Relaxed crystal structures

Cu7Te4 (P-3m1), relaxed in r2SCAN+rVV10:
{"group": "P-3m1", "cell": {"a": 8.226, "c": 7.215}, "sites": [["Cu", "2d", "1/3", "2/3", 0.137], ["Cu", "6i", 0.1729, 0.8271, 0.5717], ["Cu", "6i", 0.4853, 0.5147, 0.3297], ["Te", "2d", "1/3", "2/3", 0.7642], ["Te", "6i", 0.151, 0.849, 0.2129]]}
